Relaxed structures from a DFT study of Al(CH3)2Cl adsorbed on Al/Co-terminated CoAl(110) precovered with 1.9 (EtCp) per nm²

They can include metastable forms and reference structures, such as a clean host or a free molecule. Learned potentials proposed many of the starting structures, and made any amorphous part.

A slab (Al57C23ClCo56H33), relaxed in rev-vdW-DF2 with the first 56 atoms held:
170
Lattice="13.9062 0 0 -4.6354 11.472 0 0 0 25" pbc="T T F"
Al 0 0 6
Al 6.953 0 6
Co 4.635 0.819 6
Co 11.589 0.819 6
Al 2.318 1.639 6
Al 9.271 1.639 6
Co 0 2.458 6
Co 6.953 2.458 6
Al 4.635 3.278 6
Al 11.589 3.278 6
Co 2.318 4.097 6
Co 9.271 4.097 6
Al 0 4.917 6
Al 6.953 4.917 6
Co -2.318 5.736 6
Co 4.635 5.736 6
Al 2.318 6.555 6
Al 9.271 6.555 6
Co 0 7.375 6
Co 6.953 7.375 6
Al -2.318 8.194 6
Al 4.635 8.194 6
Co 2.318 9.014 6
Co 9.271 9.014 6
Al 0 9.833 6
Al 6.953 9.833 6
Co -2.318 10.653 6
Co 4.635 10.653 6
Al 3.477 0 8.007
Al 10.43 0 8.007
Co 1.159 0.819 8.007
Co 8.112 0.819 8.007
Al 5.794 1.639 8.007
Al 12.747 1.639 8.007
Co 3.477 2.458 8.007
Co 10.43 2.458 8.007
Al 1.159 3.278 8.007
Al 8.112 3.278 8.007
Co -1.159 4.097 8.007
Co 5.794 4.097 8.007
Al 3.477 4.917 8.007
Al 10.43 4.917 8.007
Co 1.159 5.736 8.007
Co 8.112 5.736 8.007
Al -1.159 6.555 8.007
Al 5.794 6.555 8.007
Co 3.477 7.375 8.007
Co 10.43 7.375 8.007
Al 1.159 8.194 8.007
Al 8.112 8.194 8.007
Co -1.159 9.014 8.007
Co 5.794 9.014 8.007
Al -3.477 9.833 8.007
Al 3.477 9.833 8.007
Co 1.159 10.653 8.007
Co 8.112 10.653 8.007
Al 0.007 0.009 10.012
Co 4.628 0.834 9.977
Co 11.585 0.827 9.992
Co 0.012 2.45 9.995
Co 6.971 2.444 10.016
Al 4.624 3.273 10.015
Al 11.577 3.265 10.014
Co 2.328 4.08 10.013
Co 9.27 4.081 10.024
Al 0.004 4.914 9.996
Al 6.946 4.921 9.989
Co 4.627 5.737 9.976
Co -2.323 5.752 10.026
Al 2.322 6.557 9.983
Al 9.279 6.563 10.024
Co -0.016 7.391 10.024
Co 6.942 7.392 9.995
Al 4.64 8.192 10.04
Co 2.319 9.009 9.962
Co 9.283 9.004 9.995
Al -0.001 9.827 10.003
Al 6.955 9.826 10.017
Co 4.64 10.647 10.008
Co -2.318 10.657 9.997
Al 2.323 11.467 9.997
Al 2.314 1.645 10.056
Al 9.27 1.64 10.064
Al -2.317 8.19 10.075
Co -1.163 4.056 11.894
Co 5.765 4.117 11.891
Co 1.222 5.739 11.885
Co 8.07 5.77 11.906
Co 1.168 10.65 11.893
Co 8.135 10.653 11.913
Co 8.099 0.764 12.048
Al 5.812 1.636 12.009
Al 10.416 4.917 12.029
Co 3.453 7.363 11.977
Al 8.129 8.182 12.036
Al 3.449 9.793 12.016
Al -3.473 9.856 12.03
Al -1.104 11.465 11.987
Al 5.818 11.469 12.01
Co 1.167 0.821 12.073
Al 12.767 1.63 12.05
Co 3.481 2.434 12.101
Co 10.422 2.427 12.107
Al 1.134 3.326 12.117
Al 8.062 3.344 12.104
Al 3.483 4.929 12.115
Al -1.09 6.481 12.083
Al 5.753 6.543 12.066
Co 10.438 7.385 12.137
Al 1.178 8.197 12.063
Co 5.822 9.027 12.069
Co -1.159 9.061 12.07
C 8.884 0.605 13.944
C 2.95 1.312 13.874
C -2.05 9.148 13.948
C 10.128 1.433 13.953
C 7.765 1.509 13.993
C 9.724 2.824 14.03
C -0.844 8.348 13.999
C 1.508 1.049 14.108
C 3.199 2.728 14.137
C 8.239 2.911 14.149
C -2.7 6.889 14.071
C -1.22 6.922 14.12
C -3.239 8.23 14.065
H 3.683 0.57 14.233
Al 3.976 7.821 14.324
Cl 5.96 9.226 14.369
H 4.24 11.106 14.441
H 11.007 1.059 14.485
H 6.822 1.208 14.463
H 4.144 3.088 14.55
H 10.665 6.067 14.545
H 0.058 8.723 14.489
H 8.91 9.435 14.539
H -2.086 10.109 14.469
H 1.195 0.117 14.59
C 1.93 3.276 14.633
H 10.339 3.562 14.551
H -1.176 4.199 14.58
H 12.824 1.726 14.701
C 0.964 2.288 14.667
H 8.189 6.968 14.674
H -0.675 6.27 14.803
H 2.271 9.831 14.828
H 1.807 4.302 14.981
H 5.579 5.848 15.003
C 9.54 8.65 15.004
H 6.527 3.775 15.107
H 7.937 4.82 15.093
C 7.624 3.773 15.232
C -0.384 2.329 15.311
C 4.678 6.318 15.429
C 2.729 8.986 15.374
C -0.965 3.713 15.55
H 3.918 5.524 15.541
C 8.66 7.513 15.512
H 1.901 8.347 15.734
H 10.025 9.137 15.874
H 12.005 3.656 16.125
H -0.269 4.353 16.112
H 9.244 6.792 16.104
H 7.852 7.901 16.145
H -0.299 1.78 16.269
H 3.236 9.39 16.267
H 4.934 6.681 16.44
C 7.985 3.302 16.647
H 7.66 2.264 16.819
H 9.073 3.341 16.815
H 7.503 3.938 17.405

A slab (Al57C23ClCo56H33), relaxed in rev-vdW-DF2 with the first 56 atoms held:
170
Lattice="13.9062 0 0 -4.6354 11.472 0 0 0 25" pbc="T T F"
Al 0 0 6
Al 6.953 0 6
Co 4.635 0.819 6
Co 11.589 0.819 6
Al 2.318 1.639 6
Al 9.271 1.639 6
Co 0 2.458 6
Co 6.953 2.458 6
Al 4.635 3.278 6
Al 11.589 3.278 6
Co 2.318 4.097 6
Co 9.271 4.097 6
Al 0 4.917 6
Al 6.953 4.917 6
Co -2.318 5.736 6
Co 4.635 5.736 6
Al 2.318 6.555 6
Al 9.271 6.555 6
Co 0 7.375 6
Co 6.953 7.375 6
Al -2.318 8.194 6
Al 4.635 8.194 6
Co 2.318 9.014 6
Co 9.271 9.014 6
Al 0 9.833 6
Al 6.953 9.833 6
Co -2.318 10.653 6
Co 4.635 10.653 6
Al 3.477 0 8.007
Al 10.43 0 8.007
Co 1.159 0.819 8.007
Co 8.112 0.819 8.007
Al 5.794 1.639 8.007
Al 12.747 1.639 8.007
Co 3.477 2.458 8.007
Co 10.43 2.458 8.007
Al 1.159 3.278 8.007
Al 8.112 3.278 8.007
Co -1.159 4.097 8.007
Co 5.794 4.097 8.007
Al 3.477 4.917 8.007
Al 10.43 4.917 8.007
Co 1.159 5.736 8.007
Co 8.112 5.736 8.007
Al -1.159 6.555 8.007
Al 5.794 6.555 8.007
Co 3.477 7.375 8.007
Co 10.43 7.375 8.007
Al 1.159 8.194 8.007
Al 8.112 8.194 8.007
Co -1.159 9.014 8.007
Co 5.794 9.014 8.007
Al -3.477 9.833 8.007
Al 3.477 9.833 8.007
Co 1.159 10.653 8.007
Co 8.112 10.653 8.007
Al 0.005 0.005 9.981
Al 6.967 0.009 10.028
Co 4.628 0.838 9.995
Co 11.576 0.831 9.994
Al 2.321 1.64 10.04
Co 6.962 2.445 9.99
Co -0.004 2.453 9.968
Al 4.63 3.269 10.013
Al 11.584 3.266 10.004
Co 2.318 4.092 10.007
Co 9.27 4.097 9.995
Al -0.002 4.908 10.004
Al 6.96 4.926 10.016
Co 4.628 5.744 9.99
Co 11.579 5.745 9.982
Co 0.018 7.362 10.018
Co 6.974 7.367 10.029
Al -2.32 8.195 10.004
Al 4.625 8.186 10.013
Co 2.322 9.001 10.027
Co 9.282 8.995 10.035
Al 0 9.841 9.988
Al 6.957 9.835 9.999
Co -2.322 10.66 9.972
Co 4.631 10.666 10.002
Al 9.272 1.634 10.055
Al 2.314 6.559 10.065
Al 9.271 6.564 10.074
Co -1.188 4.084 11.901
Co 5.783 4.093 11.908
Co -1.177 9.048 11.889
Co 5.753 9.026 11.899
Co 1.128 10.698 11.904
Co 8.145 10.711 11.884
Co 1.135 0.82 11.975
Co 10.43 2.481 12.047
Al 1.116 3.248 12.023
Al 8.071 3.311 11.995
Al 3.481 4.921 12.011
Al 10.44 4.913 12.008
Al -1.151 6.549 12.005
Al 5.804 6.558 12.026
Co 8.151 0.839 12.128
Al 5.802 1.629 12.055
Al 12.756 1.644 12.091
Co 3.485 2.488 12.068
Co 1.13 5.687 12.053
Co 8.135 5.731 12.109
Co 3.472 7.348 12.106
Co 10.485 7.391 12.085
Al 1.113 8.268 12.099
Al 8.061 8.293 12.134
Al -3.471 9.872 12.087
Al 3.463 9.857 12.051
Al 5.854 11.44 12.088
Al -1.194 11.469 12.062
C 8.901 2.111 13.844
C 1.939 5.516 13.944
C 9.142 5.611 13.945
C 0.813 6.415 14.001
C 3.178 6.351 13.95
C 10.355 6.493 13.953
C 2.765 7.737 14.028
C 9.901 7.859 14.046
C 10.356 2.25 14.075
C 7.969 6.455 14.087
C 1.282 7.82 14.143
C 8.511 0.737 14.186
H 8.232 2.917 14.193
C 8.424 7.87 14.154
Al 1.65 1.332 14.319
Cl 3.75 2.561 14.384
H 1.941 4.543 14.438
H 11.271 6.158 14.45
H 10.769 3.157 14.525
H 9.183 4.657 14.48
H 4.064 5.989 14.477
H -0.122 6.106 14.483
H 3.376 8.476 14.543
H -3.403 8.631 14.531
H 5.295 9.444 14.488
H 7.537 0.514 14.627
C 10.781 0.962 14.616
C 9.716 0.089 14.713
H -0.036 3.403 14.732
H 6.42 5.051 14.65
H 5.975 6.761 14.811
H 11.801 0.749 14.935
H 7.941 8.555 14.855
C 6.801 6.039 14.961
H 0.992 9.756 15.04
H -0.433 8.73 15.058
H -1.727 10.603 15.05
C 0.662 8.715 15.2
C 0.447 2.598 15.314
C 5.122 10.188 15.304
C -2.498 11.262 15.481
H -0.37 1.986 15.739
H 4.125 9.96 15.721
H -3.399 10.649 15.667
H 7.195 10.192 15.999
H 0.977 3.058 16.166
C 7.18 6.011 16.45
C 6.183 10.008 16.39
H 2.505 0.147 16.459
H 7.944 5.243 16.643
C 0.996 8.266 16.629
H 7.586 6.978 16.779
H 0.649 7.238 16.815
H 2.082 8.287 16.811
H 6.158 8.987 16.794
H 6.302 5.777 17.07
H 6.015 10.711 17.219
H 0.516 8.925 17.368

A slab (Al57C23ClCo56H33), relaxed in rev-vdW-DF2 with the first 56 atoms held:
170
Lattice="13.9062 0 0 -4.6354 11.472 0 0 0 25" pbc="T T F"
Al 0 0 6
Al 6.953 0 6
Co 4.635 0.819 6
Co 11.589 0.819 6
Al 2.318 1.639 6
Al 9.271 1.639 6
Co 0 2.458 6
Co 6.953 2.458 6
Al 4.635 3.278 6
Al 11.589 3.278 6
Co 2.318 4.097 6
Co 9.271 4.097 6
Al 0 4.917 6
Al 6.953 4.917 6
Co -2.318 5.736 6
Co 4.635 5.736 6
Al 2.318 6.555 6
Al 9.271 6.555 6
Co 0 7.375 6
Co 6.953 7.375 6
Al -2.318 8.194 6
Al 4.635 8.194 6
Co 2.318 9.014 6
Co 9.271 9.014 6
Al 0 9.833 6
Al 6.953 9.833 6
Co -2.318 10.653 6
Co 4.635 10.653 6
Al 3.477 0 8.007
Al 10.43 0 8.007
Co 1.159 0.819 8.007
Co 8.112 0.819 8.007
Al 5.794 1.639 8.007
Al 12.747 1.639 8.007
Co 3.477 2.458 8.007
Co 10.43 2.458 8.007
Al 1.159 3.278 8.007
Al 8.112 3.278 8.007
Co -1.159 4.097 8.007
Co 5.794 4.097 8.007
Al 3.477 4.917 8.007
Al 10.43 4.917 8.007
Co 1.159 5.736 8.007
Co 8.112 5.736 8.007
Al -1.159 6.555 8.007
Al 5.794 6.555 8.007
Co 3.477 7.375 8.007
Co 10.43 7.375 8.007
Al 1.159 8.194 8.007
Al 8.112 8.194 8.007
Co -1.159 9.014 8.007
Co 5.794 9.014 8.007
Al -3.477 9.833 8.007
Al 3.477 9.833 8.007
Co 1.159 10.653 8.007
Co 8.112 10.653 8.007
Al 0.013 0.009 10.029
Co 4.624 0.822 9.988
Co 11.585 0.823 9.986
Co 6.971 2.439 10.021
Co 0.013 2.457 9.997
Al 4.631 3.269 10.008
Al 11.584 3.269 10.009
Co 2.332 4.086 9.995
Co 9.275 4.08 10.022
Al 0.007 4.918 9.991
Al 6.95 4.92 9.992
Co 4.629 5.737 9.969
Co 11.581 5.749 9.984
Al 2.317 6.556 9.97
Al 9.277 6.565 10.019
Co -0.012 7.394 9.99
Co 6.944 7.393 10.001
Al 4.64 8.194 10.035
Co 2.31 9.009 9.969
Co 9.287 9.01 10.003
Al -0.011 9.82 10.028
Al 6.956 9.823 10.023
Co 4.637 10.647 10.009
Co -2.326 10.654 10.029
Al 2.319 11.465 10.019
Al 2.322 1.643 10.054
Al 9.271 1.638 10.064
Al -2.322 8.195 10.067
Co -1.167 4.094 11.906
Co 5.764 4.108 11.888
Co 1.21 5.774 11.889
Co 8.087 5.775 11.904
Co 3.442 7.343 11.948
Co 1.148 10.637 11.926
Co 8.119 10.652 11.924
Al 5.807 1.618 12.033
Al 12.771 1.626 12.015
Al 10.433 4.911 12.024
Al -1.089 6.499 12.01
Al 3.441 9.795 12.023
Al -1.133 11.428 12.037
Al 5.816 11.458 12.016
Co 8.13 0.784 12.078
Co 1.195 0.88 12.094
Co 10.454 2.434 12.081
Co 3.512 2.454 12.066
Al 8.063 3.342 12.091
Al 1.15 3.375 12.065
Al 3.488 4.932 12.088
Al 5.761 6.534 12.062
Co 10.435 7.35 12.095
Al 1.183 8.193 12.084
Al 8.132 8.191 12.075
Co -1.189 8.98 12.116
Co 5.795 9.008 12.067
Al -3.509 9.873 12.123
C -1.759 7.708 13.839
C 2.603 1.275 13.855
C 9 0.698 13.968
C 10.237 1.54 13.964
C 7.873 1.593 14.024
C 9.821 2.924 14.017
C 1.156 1.373 14.116
C 3.195 2.608 14.081
C 8.337 3.003 14.141
H -1.036 3.462 14.073
H -1.039 6.928 14.149
C 10.719 7.463 14.14
H 3.161 0.409 14.245
C -1.45 9.094 14.192
Al 3.689 7.613 14.36
Cl 5.634 9.026 14.381
H 11.14 1.187 14.472
H 6.935 1.292 14.503
C 2.095 3.453 14.541
H 10.44 3.682 14.509
H 4.365 11.199 14.47
H 0.598 0.552 14.564
C 0.91 2.742 14.586
H 4.175 2.712 14.554
H 10.413 6.498 14.556
H -0.472 9.38 14.585
H 2.218 4.49 14.846
H 8.14 8.261 14.838
C 10.236 8.672 14.805
C -2.669 9.619 14.806
H 2.159 9.734 14.842
C -0.423 3.268 15.005
H 6.624 3.936 15.041
H 8.048 4.959 14.995
H 4.769 5.257 14.971
H 8.245 10.743 14.956
C 7.718 3.921 15.18
H 0.122 5.358 15.247
C 2.393 8.777 15.344
H -2.741 10.594 15.281
H -0.976 2.478 15.546
C 4.347 6.118 15.514
H 1.436 8.237 15.473
C 8.903 8.744 15.477
C -0.373 4.557 15.819
C 8.431 10.142 15.864
H -1.387 4.902 16.071
H 3.538 5.742 16.166
H 5.139 6.506 16.179
H 8.953 8.102 16.379
H 2.775 9.008 16.355
H 7.489 10.094 16.426
H 9.173 10.664 16.488
C 8.057 3.506 16.618
H 7.71 2.482 16.828
H 9.143 3.532 16.796
H 0.187 4.417 16.756
H 7.577 4.181 17.342

A slab (Al57C23ClCo56H33), relaxed in rev-vdW-DF2 with the first 56 atoms held:
170
Lattice="13.9062 0 0 -4.6354 11.472 0 0 0 25" pbc="T T F"
Al 0 0 6
Al 6.953 0 6
Co 4.635 0.819 6
Co 11.589 0.819 6
Al 2.318 1.639 6
Al 9.271 1.639 6
Co 0 2.458 6
Co 6.953 2.458 6
Al 4.635 3.278 6
Al 11.589 3.278 6
Co 2.318 4.097 6
Co 9.271 4.097 6
Al 0 4.917 6
Al 6.953 4.917 6
Co -2.318 5.736 6
Co 4.635 5.736 6
Al 2.318 6.555 6
Al 9.271 6.555 6
Co 0 7.375 6
Co 6.953 7.375 6
Al -2.318 8.194 6
Al 4.635 8.194 6
Co 2.318 9.014 6
Co 9.271 9.014 6
Al 0 9.833 6
Al 6.953 9.833 6
Co -2.318 10.653 6
Co 4.635 10.653 6
Al 3.477 0 8.007
Al 10.43 0 8.007
Co 1.159 0.819 8.007
Co 8.112 0.819 8.007
Al 5.794 1.639 8.007
Al 12.747 1.639 8.007
Co 3.477 2.458 8.007
Co 10.43 2.458 8.007
Al 1.159 3.278 8.007
Al 8.112 3.278 8.007
Co -1.159 4.097 8.007
Co 5.794 4.097 8.007
Al 3.477 4.917 8.007
Al 10.43 4.917 8.007
Co 1.159 5.736 8.007
Co 8.112 5.736 8.007
Al -1.159 6.555 8.007
Al 5.794 6.555 8.007
Co 3.477 7.375 8.007
Co 10.43 7.375 8.007
Al 1.159 8.194 8.007
Al 8.112 8.194 8.007
Co -1.159 9.014 8.007
Co 5.794 9.014 8.007
Al -3.477 9.833 8.007
Al 3.477 9.833 8.007
Co 1.159 10.653 8.007
Co 8.112 10.653 8.007
Al -0.001 0.01 9.998
Al 6.959 -0.001 10.021
Co 4.639 0.808 9.977
Co 11.576 0.838 9.993
Al 2.318 1.638 9.994
Co 6.975 2.443 10.023
Co -0.004 2.471 9.98
Al 4.637 3.266 9.991
Al 11.588 3.275 10.03
Co 2.311 4.107 10.006
Co 9.278 4.086 10.034
Al 0.015 4.916 10.033
Al 6.956 4.924 9.998
Co -2.322 5.748 9.985
Co 4.624 5.745 9.985
Al 2.317 6.547 10.045
Al 9.274 6.564 10.033
Co -0.002 7.371 10.002
Co 6.955 7.372 9.983
Al 4.635 8.188 10.024
Co 2.324 9.001 9.981
Co 9.285 9.009 9.997
Al -0.015 9.835 10.02
Al 6.954 9.827 9.983
Co -2.319 10.639 10.017
Co 4.627 10.66 9.995
Al 9.272 1.641 10.074
Al -2.328 8.199 10.054
Co 1.171 0.85 11.918
Co 3.471 2.435 11.919
Co -1.151 4.098 11.94
Co 5.77 4.116 11.882
Co 8.083 5.778 11.945
Co 5.817 9.025 11.917
Co 1.159 10.651 11.924
Co 8.09 10.654 11.885
Al 10.438 4.929 12.045
Al -1.138 6.522 12.003
Co 3.455 7.349 12.042
Al 1.131 8.24 11.983
Al 3.485 9.819 12.042
Al 3.471 0.001 12.087
Co 8.118 0.796 12.085
Al 5.774 1.645 12.053
Al 12.771 1.627 12.07
Co 10.44 2.448 12.101
Al 1.169 3.276 12.089
Al 8.06 3.34 12.103
Al 3.518 4.859 12.067
Co 1.197 5.765 12.128
Al 5.773 6.57 12.077
Co 10.437 7.39 12.079
Al 8.115 8.213 12.078
Co -1.186 8.991 12.075
Al -3.534 9.906 12.139
Al 5.814 11.446 12.051
C 1.766 6.96 13.857
C -1.741 7.909 13.868
C 9.027 0.671 13.97
C 7.871 1.537 14.021
C 10.242 1.548 13.98
C 9.788 2.917 14.051
C 3.224 7.039 14.071
C 10.715 7.709 14.115
C -1.433 9.316 14.114
C 8.303 2.957 14.163
C 1.323 5.621 14.241
H 7.927 5.735 14.224
H -1.056 7.134 14.25
H 1.165 7.83 14.178
H 3.671 7.972 14.422
H 6.949 1.213 14.514
H 11.153 1.216 14.486
H 10.395 3.685 14.538
H 8.078 8.817 14.534
H -0.474 9.64 14.526
H 4.412 11.174 14.477
H 0.311 5.389 14.581
H 10.376 6.784 14.59
C -2.676 9.92 14.607
H 4.176 2.671 14.689
C 10.217 8.978 14.661
H 1.684 2.958 14.822
C 2.461 4.937 14.819
C 3.584 5.777 14.753
H 4.615 5.429 14.887
H -2.761 10.955 14.94
H 8.578 11.265 14.905
H 6.522 3.746 15.035
C 7.611 3.814 15.204
C 8.038 5.274 15.235
C 8.857 9.141 15.258
C 2.358 3.58 15.443
H 9.092 5.382 15.534
C 3.675 2.841 15.657
C 8.519 10.548 15.74
H 7.426 5.867 15.932
H 3.495 1.86 16.122
H 8.765 8.418 16.09
H 7.498 10.573 16.148
H 7.797 3.37 16.206
H 4.356 3.402 16.312
H 1.826 3.701 16.408
Cl 5.392 8.118 16.413
H 1.925 8.716 16.391
H 9.21 10.881 16.529
H 1.085 7.211 16.845
Al 3.664 6.833 16.855
C 1.976 7.83 17.044
H 5.125 4.941 17.88
C 4.171 5.43 18.134
H 1.887 8.191 18.082
H 3.41 4.646 18.267
H 4.315 5.907 19.12

A slab (Al57C23ClCo56H33), relaxed in rev-vdW-DF2 with the first 56 atoms held:
170
Lattice="13.9062 0 0 -4.6354 11.472 0 0 0 30" pbc="T T F"
Al 0 0 6
Al 6.953 0 6
Co 4.635 0.819 6
Co 11.589 0.819 6
Al 2.318 1.639 6
Al 9.271 1.639 6
Co 0 2.458 6
Co 6.953 2.458 6
Al 4.635 3.278 6
Al 11.589 3.278 6
Co 2.318 4.097 6
Co 9.271 4.097 6
Al 0 4.917 6
Al 6.953 4.917 6
Co -2.318 5.736 6
Co 4.635 5.736 6
Al 2.318 6.555 6
Al 9.271 6.555 6
Co 0 7.375 6
Co 6.953 7.375 6
Al -2.318 8.194 6
Al 4.635 8.194 6
Co 2.318 9.014 6
Co 9.271 9.014 6
Al 0 9.833 6
Al 6.953 9.833 6
Co -2.318 10.653 6
Co 4.635 10.653 6
Al 3.477 0 8.007
Al 10.43 0 8.007
Co 1.159 0.819 8.007
Co 8.112 0.819 8.007
Al 5.794 1.639 8.007
Al 12.747 1.639 8.007
Co 3.477 2.458 8.007
Co 10.43 2.458 8.007
Al 1.159 3.278 8.007
Al 8.112 3.278 8.007
Co -1.159 4.097 8.007
Co 5.794 4.097 8.007
Al 3.477 4.917 8.007
Al 10.43 4.917 8.007
Co 1.159 5.736 8.007
Co 8.112 5.736 8.007
Al -1.159 6.555 8.007
Al 5.794 6.555 8.007
Co 3.477 7.375 8.007
Co 10.43 7.375 8.007
Al 1.159 8.194 8.007
Al 8.112 8.194 8.007
Co -1.159 9.014 8.007
Co 5.794 9.014 8.007
Al -3.477 9.833 8.007
Al 3.477 9.833 8.007
Co 1.159 10.653 8.007
Co 8.112 10.653 8.007
Co 4.652 0.808 10.034
Co 11.602 0.832 10.048
Al 2.317 1.638 9.977
Al 9.271 1.646 10.047
Co 6.953 2.431 10.023
Co -0.019 2.462 10.04
Al 4.629 3.286 10.003
Co 2.314 4.108 9.977
Co 9.287 4.082 9.983
Al -0.001 4.92 10.033
Al 6.948 4.918 9.969
Co -2.302 5.724 9.988
Co 4.628 5.74 9.974
Al 2.317 6.556 9.995
Al 9.272 6.557 9.989
Co 0 7.377 9.98
Co 6.949 7.392 9.997
Al -2.316 8.198 9.982
Al 4.636 8.187 10.022
Co 2.307 9.023 9.995
Co 9.258 9.021 10.001
Al 0.001 9.831 10.037
Al 6.95 9.826 10.034
Co -2.315 10.647 9.977
Co 4.636 10.652 10.005
Al 9.269 11.46 10.041
Al 11.601 3.283 10.075
Al 2.313 11.471 10.064
Co 1.233 0.824 11.91
Co 3.419 2.465 11.897
Co 5.803 4.163 11.894
Co 8.076 5.708 11.878
Co 1.197 5.768 11.936
Co 3.439 7.353 11.923
Co 10.471 7.389 11.887
Co -1.201 8.981 11.936
Al 10.417 0.046 11.994
Al 1.166 3.306 12.049
Al 8.089 3.286 12.023
Al 10.395 4.977 12.02
Al 3.483 9.791 12.022
Co 8.072 10.569 12.049
Co 8.101 0.789 12.083
Al 5.726 1.734 12.127
Co 10.435 2.519 12.089
Co -1.127 4.128 12.106
Al 3.487 4.912 12.119
Al -1.146 6.561 12.078
Al 5.774 6.571 12.066
Al 8.169 8.097 12.119
Al 1.137 8.189 12.084
Co 5.791 9.011 12.051
Al -3.479 9.833 12.084
Co 1.168 10.639 12.085
Al -1.154 11.447 12.073
Al 12.828 1.574 12.175
C 6.784 10.355 13.814
C 10.61 3.589 13.91
C 7.478 1.263 14.018
C 10.974 2.195 14.041
C 11.877 4.388 13.953
C 2.068 10.494 13.963
C 0.921 11.369 14.045
C 3.293 11.359 13.951
C 6.076 9.08 14.091
C 8.216 10.131 14.061
C 6 1.309 14.168
C 12.448 2.096 14.2
C -0.923 3.477 14.159
H 6.335 11.27 14.221
H 9.708 3.973 14.398
H -2.028 5.372 14.434
H 8.083 2.038 14.501
H 1.769 2.449 14.499
H 5.082 9.086 14.548
H 2.083 9.518 14.459
H 8.859 10.91 14.473
H -0.005 11.045 14.528
H 4.191 11.03 14.483
H 10.308 1.518 14.581
H 6.027 6.301 14.602
C 7.077 8.169 14.648
C 8.325 8.761 14.578
H 0.71 4.805 14.657
H 8.478 5.739 14.671
H 12.86 1.386 14.924
H 9.26 8.311 14.909
H 5.696 3.26 15.013
H 4.279 2.22 15.073
C 0.222 3.905 15.071
C 5.374 2.221 15.206
C 6.726 6.852 15.265
C 1.271 2.844 15.402
C 7.915 5.959 15.595
H 0.832 1.987 15.935
H 2.051 3.275 16.047
H -0.247 4.223 16.023
H 7.579 5.006 16.03
H 6.135 7.062 16.177
H 8.601 6.44 16.309
C 5.731 1.816 16.644
H 6.819 1.848 16.809
H 5.389 0.794 16.867
H 5.26 2.494 17.372
H -1.435 11.172 18.581
H 3.218 1.398 19.108
H 1.725 0.467 19.224
C 2.817 0.398 19.34
H 0.217 9.316 20.809
Al -1.334 11.346 21.157
C -0.14 9.896 21.672
H 0.741 10.287 22.205
H -0.638 9.202 22.367
Cl 2.448 1.021 22.73
